Relaxed structures: amorphous Hf70Ga30 oxide

A learned potential made each cell by melting and quenching, and DFT then relaxed it at 0 K.

A cell of the glass, with its volume free (Ga10Hf24O63), relaxed in r2SCAN+rVV10:
97
Lattice="10.5311 0 0 0 10.5311 0 0 0 10.5311" pbc="T T T"
O 9.56 6.004 0.139
O 7.874 8.107 0.335
O 0.243 8.844 0.393
Hf 8.493 2.066 0.571
O 5.674 2.946 0.633
O 3.067 8.557 0.787
O 4.567 5.973 1.028
Ga 5.908 0.549 1.142
O 1.946 2.771 1.091
Hf 6.05 7.524 1.101
Ga 9.132 9.092 1.194
Ga 3.794 2.837 1.25
Ga 2.677 10.289 1.302
O 1.443 6.134 1.388
O 4.14 0.956 1.451
O 8.008 3.879 1.455
O 6.15 9.445 1.933
Hf 6.101 4.454 2.011
O 7.304 1.338 2.066
O 9.783 2.162 2.147
Hf 9.13 5.592 2.167
Hf 3.035 6.957 2.231
O 7.212 6.2 2.273
Ga 1.007 2.081 2.569
O 4.099 3.906 2.702
O 9.484 9.772 2.749
O 1.772 0.366 2.799
O 4.872 7.609 2.913
O 10.021 6.99 3.197
Hf 8.223 2.374 3.632
O 2.126 8.305 3.608
O 6.515 3.563 3.739
O 9.224 4.256 3.731
Hf 5.703 9.146 3.931
O 2.541 5.886 4.001
O 1.487 2.838 4.203
Ga 0.922 6.898 4.357
O 7.495 8.429 4.351
Ga 2.246 10.011 4.41
Hf 3.165 3.916 4.533
O 9.694 1.232 4.552
Hf 9.082 9.724 4.573
O 7.304 0.473 4.686
O 4.19 10.239 4.653
O 4.833 5.206 5.087
O 4.425 2.657 5.439
O 0.534 9.807 5.508
Ga 9.019 4.673 5.563
O 10.468 5.864 5.632
O 5.341 7.9 5.555
O 7.943 3.007 5.743
O 2.366 0.909 5.763
Hf 6.069 3.832 5.929
O 7.389 5.606 5.857
Hf 3.792 6.673 5.923
Hf 0.513 1.57 5.951
O 9.188 8.174 6.026
O 1.87 7.383 6.2
Hf 7.26 7.574 6.274
Ga 7.532 0.893 6.508
O 10.524 3.478 6.461
O 2.721 4.8 6.451
Hf 4.181 0.804 6.552
O 6.041 1.761 7.138
Hf 0.308 8.406 7.135
O 9.196 1.192 7.218
Hf 0.958 5.206 7.244
O 7.042 9.684 7.175
O 4.011 9.608 7.497
O 4.444 6.828 7.821
O 0.946 1.366 8.021
O 5.545 4.221 7.988
O 8.966 4.808 8.008
Hf 9.579 2.916 8.302
O 0.221 6.742 8.329
O 7.585 7.387 8.285
O 3.735 1.751 8.359
O 9.486 9.292 8.42
O 1.557 8.981 8.705
O 0.94 3.954 8.834
Hf 3.594 8.454 8.996
Hf 5.587 2.453 9.079
Hf 7.43 9.316 9.125
O 7.765 2.702 9.282
Ga 8.203 5.928 9.291
Hf 4.609 5.488 9.4
Hf 2.053 2.412 9.489
O 2.751 6.564 9.515
Hf 0.158 10.477 9.512
O 6.218 0.524 9.822
O 3.716 3.694 9.909
O 5.455 8.412 9.856
O 10.265 2.019 10.046
O 6.526 5.72 10.174
O 1.965 0.493 10.317
Hf 0.859 7.038 10.264
O 8.746 0.015 10.494

A cell of the glass, with its volume free (Ga10Hf24O63), relaxed in r2SCAN+rVV10:
97
Lattice="10.5854 0 0 0 10.5854 0 0 0 10.5854" pbc="T T T"
O 3.021 0.311 0.074
O 8.152 0.343 0.303
O 10.555 8.709 0.27
O 10.528 3.122 0.456
O 7.123 5.199 0.46
Ga 3.259 7.194 0.478
O 2.098 5.652 0.574
Hf 8.526 3.701 0.657
O 8.123 7.55 0.668
O 4.924 6.555 0.781
Ga 9.701 10.249 0.993
O 4.519 3.864 1.138
O 2.406 2.538 1.395
Hf 6.449 0.355 1.521
O 0.667 0.512 1.453
O 7.055 2.518 1.484
O 2.386 8.585 1.471
Ga 9.636 7.772 1.796
O 4.621 1.304 2.044
Hf 6.525 6.87 1.98
O 6.369 8.982 1.99
Hf 2.808 0.204 2.116
Hf 2.838 4.466 2.151
Hf 0.466 2.395 2.288
O 9.26 3.849 2.584
O 9.081 9.451 2.577
Hf 5.706 3.287 2.79
O 0.248 6.865 2.931
O 5.955 5.224 3.124
O 3.193 6.204 3.148
O 8.251 7.131 3.155
O 6.98 0.478 3.411
O 1.487 3.734 3.472
Hf 2.05 7.928 3.524
O 3.569 9.548 3.501
O 1.828 1.166 3.61
O 9.89 1.731 3.912
O 3.987 3.798 3.915
O 5.719 7.569 3.928
Hf 7.419 9.05 3.897
O 0.805 9.339 3.953
O 6.934 2.847 4.354
Hf 8.904 3.427 4.553
Hf 9.566 6.451 4.603
Hf 4.538 6.013 4.744
Hf 2.697 2.443 4.858
Hf 0.069 0.15 5.021
O 7.996 5.226 5.088
Ga 4.525 9.037 5.053
O 3.219 7.707 5.193
O 8.54 10.371 5.296
Hf 6.951 1.139 5.432
O 4.38 1.495 5.39
O 10.39 4.59 5.373
O 6.14 9.811 5.393
O 0.65 6.953 5.666
O 8.209 7.723 5.679
O 1.387 1.222 6.138
O 8.588 2.318 6.329
O 5.508 4.664 6.342
Ga 1.28 5.186 6.401
O 5.326 7.204 6.432
O 3.135 5.726 6.478
O 2.316 3.484 6.589
O 10.448 9.46 6.605
Hf 6.986 6.054 6.693
Ga 8.64 9.159 6.909
O 3.998 9.504 6.933
Ga 4.501 0.637 7.073
O 6.189 1.387 7.333
Ga 0.335 7.746 7.343
Hf 4.028 4.127 7.682
Hf 3.66 7.56 7.681
Ga 8.932 3.393 7.801
O 8.365 5.105 7.858
Hf 1.522 1.873 8.045
O 0.857 5.808 8.127
O 9.245 7.701 8.146
O 3.593 1.71 8.234
O 1.786 8.33 8.194
O 7.713 9.95 8.203
O 0.107 3.272 8.265
O 6.496 6.497 8.749
O 3.96 5.797 8.829
O 0.853 0.331 9.006
Hf 7.202 0.984 9.088
O 5.214 3.571 9.262
O 8.197 2.721 9.379
O 2.454 3.381 9.384
Hf 8.342 6.598 9.526
O 3.604 8.328 9.655
Hf 0.864 4.628 9.766
Ga 5.481 5.308 10.002
Hf 1.744 9.436 9.953
O 5.596 0.875 10.22
O 9.642 5.337 10.378
Hf 3.942 2.214 10.458

A cell of the glass, with its volume free (Ga10Hf24O63), relaxed in r2SCAN+rVV10:
97
Lattice="10.5166 0 0 0 10.5166 0 0 0 10.5166" pbc="T T T"
Hf 1.449 6.984 0.062
O 2.631 8.787 0.055
O 9.666 10.41 0.052
O 5.453 3.944 0.38
O 9.932 6.279 0.39
O 1.986 3.149 0.749
Hf 5.514 1.161 0.852
O 7.06 6.434 0.866
Hf 0.142 4.218 0.951
O 4.904 7.694 0.978
Hf 6.785 8.541 1.184
O 9.437 2.602 1.293
Hf 5.159 5.713 1.39
Hf 7.612 3.68 1.634
O 0.717 8.109 1.552
Ga 3.584 8.853 1.644
O 1.285 5.666 1.83
O 7.057 10.484 1.805
Hf 10.291 9.91 1.88
O 1.521 0.336 2.01
O 8.676 8.341 1.972
Ga 2.035 2.034 2.224
O 4.394 10.408 2.223
O 9.218 4.9 2.305
O 6.227 2.253 2.361
Hf 9.872 6.82 2.563
O 6.499 4.885 2.819
O 3.904 5.38 3.03
O 3.127 7.928 3.127
O 0.927 3.364 3.154
O 9.46 0.723 3.258
O 3.557 2.14 3.296
O 5.948 7.924 3.275
Ga 1.972 5.116 3.475
Hf 7.36 0.985 3.577
O 8.144 2.967 3.628
O 0.104 8.871 3.826
Ga 4.106 0.434 4.004
Ga 4.566 6.861 4.097
O 0.747 6.398 4.255
O 8.528 6.52 4.294
O 7.819 9.659 4.38
Hf 10.011 2.617 4.505
Ga 4.095 3.298 4.631
Hf 7.299 4.655 4.644
Hf 1.951 8.426 4.68
O 5.719 0.772 4.866
Hf 7.124 7.908 5.005
O 0.695 0.93 5.058
O 2.665 4.354 5.068
O 2.911 10.106 5.093
O 5.993 6.109 5.178
Hf 9.631 9.941 5.22
O 5.779 3.409 5.317
O 9.258 4.425 5.422
O 8.557 1.347 5.459
O 3.316 7.075 5.516
O 3.628 2.042 6.042
Hf 9.925 6.432 5.957
O 8.858 8.142 6.192
O 0.798 8.285 6.323
Ga 2.818 5.587 6.454
O 0.089 2.65 6.58
O 6.152 8.396 6.604
Hf 1.867 1.369 6.654
Hf 5.59 1.76 6.813
O 1.034 5.505 6.845
O 9.914 10.425 7.299
Hf 8.807 1.597 7.416
O 7.306 3.02 7.385
O 7.161 0.487 7.687
O 4.686 0.188 7.771
O 9.215 5.66 7.924
Hf 0.188 4.155 8.045
O 3.604 5.203 8.021
Ga 0.537 9.141 7.968
O 1.94 10.411 8.076
O 1.986 2.866 8.172
Hf 6.246 9.289 8.282
O 4.886 2.928 8.42
O 4.4 8.276 8.626
O 6.309 5.801 8.839
Ga 4.547 6.504 8.946
O 9.699 2.53 9.004
Hf 6.585 3.806 9.094
O 0.468 7.774 9.079
Hf 3.544 10.135 9.324
Hf 3.188 3.575 9.583
O 7.511 8.327 9.63
O 1.12 4.86 9.686
Hf 8.312 6.439 9.68
O 8.217 4.413 10.23
O 3.756 1.456 10.285
O 7.145 2.026 10.316
O 5.528 9.954 10.274
Ga 8.97 1.516 10.427
O 3.531 5.755 10.463

A cell of the glass, with its volume free (Ga10Hf24O63), relaxed in r2SCAN+rVV10:
97
Lattice="10.6924 0 0 0 10.6924 0 0 0 10.6924" pbc="T T T"
Hf 3.009 3.335 0.049
O 6.92 5.979 0.144
O 1.778 1.66 0.346
O 10.154 10.641 0.345
O 4.784 4.347 0.418
O 2.118 5.071 0.426
O 3.763 7.231 0.527
Hf 4.76 9.122 0.478
O 2.858 9.886 0.827
O 9.909 2.929 0.937
O 9.418 6.106 0.995
O 1.294 7.504 1.087
Ga 0.138 1.351 1.254
O 6.834 2.375 1.399
Hf 7.686 7.423 1.383
O 5.906 8.117 1.922
O 8.094 9.483 1.865
O 3.817 2.719 2.034
Hf 3.209 0.83 2.062
Hf 2.808 6.147 2.063
Ga 10.499 7.089 2.116
O 4.944 10.491 2.168
Hf 5.568 3.84 2.276
Hf 8.693 2.865 2.389
O 1.228 0.888 2.743
O 7.44 4.47 2.861
O 4.661 5.588 2.895
O 9.317 1.073 2.962
O 1.034 6.063 3.107
Ga 9.41 9.91 3.143
O 8.561 7.153 3.151
O 0.065 8.671 3.152
O 3.136 7.748 3.347
Hf 6.421 9.689 3.368
O 2.411 4.064 3.624
O 9.792 3.991 3.804
O 5.417 3.054 4.155
Hf 8.47 5.546 4.291
O 3.18 1.154 4.366
Hf 1.466 7.782 4.513
O 5.85 0.442 4.634
Ga 1.156 0.863 4.595
Ga 3.581 3.049 4.619
Hf 4.721 6.793 4.589
O 5.437 8.582 4.601
O 8.216 9.72 4.572
Hf 0.85 4.583 4.713
O 10.426 6.524 4.988
O 1.571 9.743 5.03
O 6.613 5.942 5.068
O 2.803 6.175 5.179
Ga 6.309 2.056 5.52
O 1.124 2.577 5.456
Ga 4.255 0.185 5.619
O 10.535 0.421 6.161
O 7.985 1.475 6.188
O 8.834 5.162 6.246
O 3.851 3.928 6.253
Hf 8.465 10.201 6.557
O 4.88 1.553 6.724
O 6.677 3.497 6.724
O 4.848 6.877 6.724
O 1.427 7.617 6.676
O 3.537 9.582 6.682
O 1.041 5.01 6.758
Hf 10.177 6.635 7.02
Ga 0.508 1.973 7.127
Hf 2.993 5.507 7.091
Hf 6.917 5.502 7.08
O 9.903 8.762 7.063
O 6.704 9.46 7.109
Hf 1.135 9.601 7.067
Hf 5.057 8.694 7.736
Ga 4.884 3.074 7.865
O 1.707 0.773 7.961
Hf 8.099 2.478 8.022
O 8.207 6.843 7.96
O 10.04 2.797 8.146
O 5.331 4.978 8.327
O 8.521 0.394 8.556
O 3.258 3.421 8.801
O 8.029 4.414 8.767
O 3.194 6.482 8.854
O 6.285 2.287 9.048
O 0.005 6.382 9.047
O 1.535 9.054 9.102
O 4.184 9.846 9.248
O 5.66 7.894 9.532
Hf 2.524 0.12 9.72
Hf 8.745 5.96 9.745
Hf 1.647 7.179 9.917
Hf 5.02 6.032 9.995
O 8.535 8.089 10.303
Hf 8.462 10.041 10.3
Ga 5.957 1.488 10.649
O 6.502 10.411 10.649
O 4.11 1.372 10.652

A cell of the glass, with its volume free (Ga12Hf24O66), relaxed in r2SCAN+rVV10:
102
Lattice="10.7943 0 0 0 10.7943 0 0 0 10.7943" pbc="T T T"
Ga 0.489 3.805 0.042
Hf 3.822 2.859 0.161
O 4.627 4.816 0.162
O 0.958 5.59 0.256
O 3.867 7.488 0.405
O 3.117 1.029 0.739
O 1.231 8.036 0.718
O 5.471 9.829 0.66
Hf 7.758 3.017 0.841
O 7.337 6.529 0.861
O 5.619 2.243 0.96
Hf 10.369 9.265 1.084
O 8.41 10.098 1.084
Ga 5.817 5.543 1.387
O 0.684 2.541 1.485
O 1.063 10.591 1.499
Ga 0.677 6.418 1.911
O 3.308 3.237 2.107
O 9.063 4.104 2.091
O 9.941 7.505 2.147
Ga 3.605 7.509 2.176
O 8.116 1.695 2.272
Ga 8.141 7.367 2.296
O 6.493 4.078 2.354
Ga 5.352 9.712 2.445
Hf 2.024 1.269 2.473
O 5.16 6.589 2.74
Ga 10.589 3.273 2.912
O 2.367 6.403 2.851
Hf 5.209 2.377 2.987
O 6.993 8.732 3.008
O 3.672 9.172 3.013
O 0.523 4.934 3.136
Hf 8.039 10.701 3.103
O 6.025 0.451 3.155
O 9.866 9.887 3.323
O 3.697 1.189 3.698
O 7.817 6.167 3.66
Hf 8.025 4.167 3.808
Hf 2.466 4.567 3.851
O 1.548 2.686 4.104
O 9.583 2.564 4.296
O 4.359 3.853 4.304
Ga 6.234 7.066 4.269
O 1.531 0.044 4.419
O 6.701 2.789 4.642
Ga 0.05 9.693 4.876
O 4.816 8.005 5.032
O 1.267 8.271 5.003
Hf 3.103 9.116 5.107
Ga 2.604 1.401 5.243
O 7.714 10.701 5.276
O 6.085 5.603 5.628
O 8.782 4.47 5.683
O 2.05 5.164 5.685
O 7.371 7.801 5.682
Ga 7.422 1.583 5.948
Ga 10.053 3.106 6.007
Hf 5.243 3.658 6.112
O 10.132 6.672 6.152
O 3.428 10.719 6.286
O 3.357 2.574 6.504
O 10.08 9.792 6.54
Hf 8.289 6.181 6.628
Hf 1.215 6.796 6.612
O 5.748 1.611 6.691
O 3.046 7.805 6.693
Hf 4.924 7.037 6.901
Hf 7.422 9.373 6.884
O 8.77 2.168 7.061
O 0.594 3.179 7.175
O 4.194 4.953 7.303
O 5.584 8.874 7.555
O 6.648 3.842 7.666
Hf 4.232 0.971 7.885
Hf 2.305 3.797 7.893
O 8.554 7.906 7.885
O 6.558 6.372 8.184
O 8.952 5.327 8.438
O 1.773 5.663 8.356
O 0.857 7.958 8.392
Hf 10.068 9.182 8.467
O 8.187 10.34 8.53
Hf 8.348 3.385 8.701
O 2.426 1.068 8.759
O 4.395 2.956 8.938
O 4.217 6.852 8.945
Hf 5.397 4.884 9.035
O 5.326 10.793 9.217
O 2.871 9.176 9.55
Hf 8.054 6.847 9.7
Hf 4.867 8.698 9.781
O 2.035 3.396 9.915
Hf 2.113 7.108 9.852
O 6.872 8.49 9.89
O 7.631 1.789 9.979
O 10.786 10.332 9.981
O 7.117 4.465 10.158
O 9.533 8.064 10.267
Hf 7.16 10.608 10.266
Hf 1.932 10.722 10.278
O 9.583 3.352 10.357

A cell of the glass, with its volume free (Ga10Hf25O65), relaxed in r2SCAN+rVV10:
100
Lattice="10.7891 0 0 0 10.7891 0 0 0 10.7891" pbc="T T T"
Ga 7.007 0.22 0.065
O 5.265 0.952 0.118
O 5.799 6.91 0.079
O 9.481 8.602 0.157
O 3.724 5.19 0.319
Hf 3.143 3.035 0.381
Hf 10.606 2.818 0.451
O 2.56 1.11 0.695
Hf 3.896 10.311 0.673
O 0.982 6.743 0.873
O 10.423 1.041 1.05
O 8.331 6.518 1.108
O 3.304 7.895 1.086
Ga 7.648 4.798 1.165
O 9.422 4.192 1.256
Ga 4.523 6.428 1.523
O 7.971 10.623 1.52
O 0.776 9.66 1.56
O 5.413 9.68 1.701
O 1.29 2.981 1.9
O 6.164 4.275 1.945
Hf 10.146 6.167 2.078
Hf 9.572 9.555 2.082
O 3.74 3.198 2.278
Hf 1.223 0.746 2.389
Hf 1.813 8.154 2.474
O 2.845 10.11 2.485
O 2.97 5.868 2.904
O 7.234 1.736 3.002
O 5.512 6.796 3.024
O 10.597 7.878 2.988
Hf 6.586 10.473 3.096
Hf 5.514 2.847 3.158
Ga 2.07 4.179 3.19
O 7.929 8.753 3.199
O 10.108 0.18 3.431
O 0.385 5.116 3.469
O 4.85 0.91 3.623
O 8.643 5.923 3.628
Hf 7.166 7.234 4.247
O 2.926 8.261 4.206
O 10.475 2.736 4.278
Ga 4 6.661 4.259
O 1.868 0.716 4.396
Hf 8.832 1.505 4.391
Hf 3.608 10.295 4.405
O 5.519 9.274 4.455
O 2.352 3.272 4.81
O 5.179 3.965 4.779
O 7.461 0.124 5.021
O 8.036 3.356 4.955
Hf 9.778 4.673 4.965
O 5.454 6.831 5.488
O 3.095 5.756 5.849
Hf 0.891 1.982 5.885
O 7.686 8.277 6.028
O 7.908 5.623 6.089
O 10.463 6.411 6.053
Hf 6.651 4.051 6.226
O 9.67 1.268 6.3
Hf 3.585 3.823 6.271
Hf 6.283 9.792 6.282
O 4.126 10.388 6.359
O 10.626 3.747 6.597
O 5.13 2.636 6.95
O 1.415 0.474 7.138
Hf 4.224 6.968 7.073
Ga 0.902 7.283 7.113
O 2.515 8.188 7.085
Hf 8.722 7.033 7.318
O 2.107 3.185 7.426
O 6.839 0.412 7.643
O 5.187 5.119 7.571
O 5.415 8.507 7.672
O 7.592 3.161 7.751
O 10.248 8.243 7.898
Hf 2.785 10.175 7.935
Hf 8.686 1.272 8.091
Hf 0.62 4.277 8.376
O 9.637 5.455 8.528
O 1.445 6.125 8.579
O 3.817 0.795 8.796
Hf 5.523 1.715 8.754
O 7.49 7.056 8.869
Ga 8.46 4.177 9.016
O 9.679 0.025 9.088
O 3.986 6.745 9.08
O 9.871 2.91 9.246
Ga 5.452 8.312 9.526
O 1.436 9.044 9.512
Ga 10.405 9.252 9.48
O 4.575 3.296 9.703
Hf 5.24 5.194 9.673
O 7.434 1.643 9.778
O 3.814 9.163 9.777
Hf 2.286 7.343 10.135
O 6.898 9.311 10.095
O 1.433 3.581 10.158
O 7.126 4.544 10.167
Ga 7.832 7.718 10.589
